Relaxed structures: Im-3m Mo(110) on P4/mmm TaRu(101)

2 cells of Mo(110) on 1 of TaRu(101), with [001] along [010]; the film is strained by +2.1% and −3.4% in the plane and +0.5% along its normal. The learned potential PET-MAD placed the film on the substrate, for up to three pairs of terminations. DFT then relaxed up to 6 Å on each side of the interface, with the rest of the substrate held and the rest of the film rigid, and the same atoms of each slab alone.

The interface (Mo12Ru6Ta6), relaxed in r2SCAN+rVV10:
24
Lattice="3.0418 0 0 0 4.5458 0 0 0 38.4" pbc="T T F"
Ta 0.001 3.039 6.903
Ru 1.524 0.77 7.114
Ta 0 0.764 9.154
Ru 1.519 3.041 9.167
Ru 1.521 0.712 11.433
Ta 0 2.985 11.433
Ru 1.522 2.959 13.542
Ta 0 0.631 13.784
Ta 0.004 2.429 15.864
Ru 1.524 0.101 16.081
Ta 0.004 0.095 18.224
Ru 1.525 2.357 18.202
Mo 1.525 0.079 20.477
Mo 0.004 2.36 20.485
Mo 0.004 0.082 22.676
Mo 1.525 2.352 22.696
Mo 1.526 0.078 24.916
Mo 0.005 2.351 24.899
Mo 0.005 0.078 27.137
Mo 1.526 2.351 27.137
Mo 1.529 0.078 29.373
Mo 0.008 2.351 29.373
Mo 0.009 0.077 31.494
Mo 1.53 2.35 31.494

The strained slab of Im-3m Mo(110) alone (Mo12), relaxed in r2SCAN+rVV10:
12
Lattice="3.0418 0 0 0 4.5458 0 0 0 24" pbc="T T F"
Mo 1.528 0.033 6.533
Mo 0.007 2.306 6.533
Mo 0.007 0.033 8.647
Mo 1.528 2.306 8.647
Mo 1.528 0.033 10.883
Mo 0.007 2.306 10.883
Mo 0.006 0.033 13.111
Mo 1.527 2.306 13.111
Mo 1.53 0.033 15.347
Mo 0.009 2.306 15.347
Mo 0.011 0.032 17.468
Mo 1.531 2.305 17.468
